Relaxed structures from a DFT study of the etch step Cl2(g) → Cl (on 1 O and 1 Zr) + Cl (on 2 Zr) (Cl2 breaking its Cl-Cl bond) on bare monoclinic ZrO2(-111)

They can include metastable forms and reference structures, such as a clean host or a free molecule. Learned potentials proposed many of the starting structures, and made any amorphous part.

A slab (Cl2O72Zr36), relaxed in r2SCAN+rVV10 with the first 36 atoms held:
110
Lattice="11.9703 0 0 -4.9808 11.1149 0 0 0 25" pbc="T T F"
O 8.003 3.232 6
O 2.352 6.937 6
O -3.298 10.642 6
O 10.682 0.442 6.446
O 5.031 4.147 6.446
O -0.619 7.852 6.446
O 4.436 0.532 6.537
O -1.214 4.237 6.537
O 5.106 7.942 6.537
O 8.232 0.659 6.927
Zr 9.528 2.347 6.899
O 2.582 4.364 6.927
Zr 3.877 6.052 6.899
O -3.069 8.069 6.927
Zr -1.773 9.757 6.899
O 1.8 2.027 7.142
O 8.12 5.732 7.142
O 2.47 9.437 7.142
Zr 3.832 2.599 7.155
Zr -1.819 6.304 7.155
Zr 4.501 10.009 7.155
Zr 6.307 0.128 7.431
Zr 0.589 0.353 7.428
Zr 0.657 3.833 7.431
Zr 6.909 4.058 7.428
Zr 6.976 7.538 7.431
Zr 1.258 7.763 7.428
O 5.876 2.143 7.948
O 0.226 5.848 7.948
O 6.546 9.553 7.948
O -0.562 2.257 8.149
O 5.758 5.962 8.149
O 0.108 9.667 8.149
O 8.593 3.098 8.498
O 2.943 6.803 8.498
O -2.708 10.508 8.498
O 3.777 2.96 9.139
O -1.878 6.663 9.135
O 4.445 10.361 9.139
O 6.696 0.213 9.511
O 1.043 3.916 9.51
O 7.36 7.626 9.51
O 0.244 0.305 9.737
O 6.561 4.008 9.738
O 0.911 7.714 9.736
Zr 5.543 2.067 10.048
Zr 6.211 9.478 10.05
Zr -0.11 5.774 10.05
O 4.251 0.473 10.193
O -1.399 4.175 10.205
O 4.92 7.882 10.213
Zr -0.277 2.291 10.29
Zr 6.043 5.996 10.291
Zr 0.392 9.699 10.29
Zr 8.618 3.609 10.517
Zr 2.966 7.306 10.521
Zr -2.681 11.023 10.516
O 9.738 1.721 10.6
O 4.093 5.424 10.609
O -1.559 9.135 10.61
Zr 8.451 0.126 10.756
Zr 2.797 3.833 10.76
Zr -2.852 7.537 10.755
O 1.783 1.897 11.076
O 8.096 5.597 11.072
O 2.454 9.293 11.076
O 7.298 1.979 11.297
O 1.646 5.684 11.285
O -4.003 9.391 11.296
O 4.566 2.933 11.67
O -1.107 6.645 11.655
O 5.241 10.359 11.67
O -0.26 2.781 12.313
O 6.069 6.507 12.316
O 0.426 10.237 12.304
O 8.906 3.641 12.656
O 3.265 7.326 12.681
O -2.395 11.055 12.654
O 8.117 0.053 12.856
O 2.477 3.772 12.87
O -3.187 7.466 12.861
Zr 1.432 1.848 13.383
Zr 7.693 2.064 13.377
Zr 7.755 5.546 13.383
Zr 2.019 5.777 13.387
Zr 2.105 9.25 13.372
Zr -3.607 9.485 13.374
Zr -1.15 7.007 13.643
O 0.862 7.592 13.562
O 0.23 0.174 13.68
Zr 4.528 3.272 13.651
O 6.549 3.868 13.668
Zr 5.181 10.721 13.652
O 0.084 5.243 13.808
O 5.771 1.528 13.898
Zr -1.189 3.56 13.906
Zr 5.157 7.285 13.911
O 6.437 8.955 13.881
Zr -0.515 10.952 13.909
O 9.557 1.66 14.273
O 3.966 5.339 14.302
O -1.746 9.082 14.273
O 3.315 1.741 14.361
O -2.346 5.454 14.367
O 3.987 9.174 14.356
O 0.346 2.691 14.806
O 6.671 6.385 14.811
O 1.007 10.056 14.803
Cl 2.432 5.999 16.02
Cl 0.762 6.684 17.041

A slab (Cl2O72Zr36), relaxed in r2SCAN+rVV10 with the first 36 atoms held:
110
Lattice="11.9703 0 0 -4.9808 11.1149 0 0 0 25" pbc="T T F"
O 8.003 3.232 6
O 2.352 6.937 6
O -3.298 10.642 6
O 10.682 0.442 6.446
O 5.031 4.147 6.446
O -0.619 7.852 6.446
O 4.436 0.532 6.537
O -1.214 4.237 6.537
O 5.106 7.942 6.537
O 8.232 0.659 6.927
Zr 9.528 2.347 6.899
O 2.582 4.364 6.927
Zr 3.877 6.052 6.899
O -3.069 8.069 6.927
Zr -1.773 9.757 6.899
O 1.8 2.027 7.142
O 8.12 5.732 7.142
O 2.47 9.437 7.142
Zr 3.832 2.599 7.155
Zr -1.819 6.304 7.155
Zr 4.501 10.009 7.155
Zr 6.307 0.128 7.431
Zr 0.589 0.353 7.428
Zr 0.657 3.833 7.431
Zr 6.909 4.058 7.428
Zr 6.976 7.538 7.431
Zr 1.258 7.763 7.428
O 5.876 2.143 7.948
O 0.226 5.848 7.948
O 6.546 9.553 7.948
O -0.562 2.257 8.149
O 5.758 5.962 8.149
O 0.108 9.667 8.149
O 8.593 3.098 8.498
O 2.943 6.803 8.498
O -2.708 10.508 8.498
O 3.773 2.947 9.139
O -1.877 6.656 9.139
O 4.445 10.361 9.138
O 6.691 0.214 9.513
O 1.043 3.92 9.511
O 7.362 7.625 9.512
O 0.241 0.301 9.736
O 6.56 4.006 9.735
O 0.91 7.713 9.739
Zr 5.542 2.069 10.05
Zr -0.109 5.774 10.05
Zr 6.211 9.478 10.05
O 4.254 0.471 10.223
O -1.399 4.177 10.207
O 4.922 7.88 10.21
Zr -0.278 2.289 10.289
Zr 6.042 5.993 10.29
Zr 0.389 9.701 10.303
Zr 8.618 3.608 10.517
Zr 2.966 7.309 10.512
Zr -2.684 11.015 10.518
O 9.74 1.72 10.6
O 4.085 5.427 10.595
O -1.566 9.129 10.595
Zr 8.45 0.127 10.756
Zr 2.798 3.83 10.758
Zr -2.852 7.534 10.757
O 1.778 1.887 11.072
O 8.097 5.592 11.069
O 2.452 9.299 11.07
O 7.299 1.978 11.295
O 1.646 5.684 11.296
O -4.002 9.39 11.299
O 4.569 2.958 11.665
O -1.084 6.653 11.668
O 5.236 10.354 11.668
O -0.26 2.794 12.311
O 6.057 6.483 12.315
O 0.406 10.166 12.333
O 8.896 3.636 12.66
O 3.245 7.35 12.657
O -2.388 11.046 12.668
O 8.112 0.043 12.853
O 2.459 3.756 12.854
O -3.197 7.451 12.854
Zr 1.422 1.841 13.38
Zr 7.683 2.057 13.376
Zr 7.749 5.536 13.382
Zr 2.03 5.767 13.378
Zr 2.115 9.228 13.356
Zr -3.616 9.465 13.379
Zr 4.507 3.299 13.649
O 0.223 0.159 13.657
O 6.543 3.856 13.691
Zr -1.144 7.003 13.652
O 0.894 7.567 13.683
Zr 5.178 10.705 13.652
O 5.745 1.513 13.84
Zr -1.191 3.551 13.91
O 0.105 5.231 13.874
Zr 5.134 7.25 13.914
O 6.43 8.938 13.88
Zr -0.55 10.98 13.924
O 9.549 1.651 14.269
O 3.303 1.761 14.342
O 3.902 5.366 14.267
O -1.743 9.049 14.254
O -2.343 5.453 14.359
O 3.983 9.153 14.355
O 0.33 2.662 14.807
O 6.658 6.367 14.809
O 1.059 10.066 14.819
Cl -0.166 10.858 16.613
Cl 3.471 0.593 17.944

A slab (Cl2O72Zr36), relaxed in r2SCAN+rVV10 with the first 36 atoms held:
110
Lattice="11.9703 0 0 -4.9808 11.1149 0 0 0 25" pbc="T T F"
O 8.003 3.232 6
O 2.352 6.937 6
O -3.298 10.642 6
O 10.682 0.442 6.446
O 5.031 4.147 6.446
O -0.619 7.852 6.446
O 4.436 0.532 6.537
O -1.214 4.237 6.537
O 5.106 7.942 6.537
O 8.232 0.659 6.927
Zr 9.528 2.347 6.899
O 2.582 4.364 6.927
Zr 3.877 6.052 6.899
O -3.069 8.069 6.927
Zr -1.773 9.757 6.899
O 1.8 2.027 7.142
O 8.12 5.732 7.142
O 2.47 9.437 7.142
Zr 3.832 2.599 7.155
Zr -1.819 6.304 7.155
Zr 4.501 10.009 7.155
Zr 6.307 0.128 7.431
Zr 0.589 0.353 7.428
Zr 0.657 3.833 7.431
Zr 6.909 4.058 7.428
Zr 6.976 7.538 7.431
Zr 1.258 7.763 7.428
O 5.876 2.143 7.948
O 0.226 5.848 7.948
O 6.546 9.553 7.948
O -0.562 2.257 8.149
O 5.758 5.962 8.149
O 0.108 9.667 8.149
O 8.593 3.098 8.498
O 2.943 6.803 8.498
O -2.708 10.508 8.498
O 3.773 2.96 9.14
O -1.875 6.659 9.138
O 4.447 10.371 9.137
O 6.693 0.215 9.511
O 1.048 3.921 9.513
O 7.362 7.624 9.509
O 0.245 0.307 9.74
O 6.561 4.009 9.737
O 0.911 7.71 9.741
Zr 6.21 9.479 10.049
Zr 5.538 2.069 10.052
Zr -0.107 5.771 10.05
O 4.249 0.469 10.197
O -1.401 4.178 10.195
O 4.917 7.885 10.196
Zr -0.275 2.295 10.29
Zr 6.042 5.996 10.289
Zr 0.391 9.7 10.288
Zr 8.617 3.61 10.517
Zr 2.967 7.314 10.518
Zr -2.683 11.018 10.518
O 9.744 1.723 10.608
O 4.09 5.428 10.61
O -1.563 9.129 10.6
Zr 8.449 0.129 10.753
Zr 2.81 3.827 10.774
Zr -2.852 7.535 10.754
O 1.781 1.898 11.085
O 8.095 5.598 11.072
O 2.45 9.304 11.067
O 7.3 1.981 11.293
O 1.644 5.678 11.308
O -4.009 9.384 11.294
O 4.561 2.927 11.668
O -1.09 6.643 11.67
O 5.232 10.35 11.67
O -0.247 2.825 12.307
O 6.066 6.526 12.307
O 0.413 10.206 12.309
O -2.401 11.034 12.644
O 8.907 3.643 12.656
O 3.251 7.351 12.656
O 8.113 0.059 12.855
O 2.5 3.773 12.9
O -3.189 7.465 12.858
Zr 1.431 1.844 13.377
Zr 7.687 2.071 13.372
Zr 7.743 5.551 13.376
Zr 2.013 5.79 13.384
Zr 2.104 9.259 13.373
Zr -3.617 9.479 13.372
O 0.22 0.178 13.643
O 6.536 3.871 13.63
Zr 4.523 3.249 13.684
Zr -1.152 7.007 13.652
O 0.881 7.586 13.651
Zr 5.178 10.726 13.65
O 5.76 1.527 13.874
Zr -1.189 3.556 13.909
O 0.104 5.252 13.897
Zr 5.139 7.293 13.905
O 6.434 8.968 13.906
Zr -0.527 10.939 13.914
O 3.306 1.694 14.339
O 9.559 1.668 14.268
O 3.882 5.469 14.341
O -1.748 9.072 14.276
O -2.348 5.458 14.358
O 3.981 9.177 14.355
O 0.337 2.67 14.802
O 6.651 6.377 14.8
O 1.013 10.073 14.805
Cl 4.41 4.164 16.253
Cl 4.948 2.729 17.64
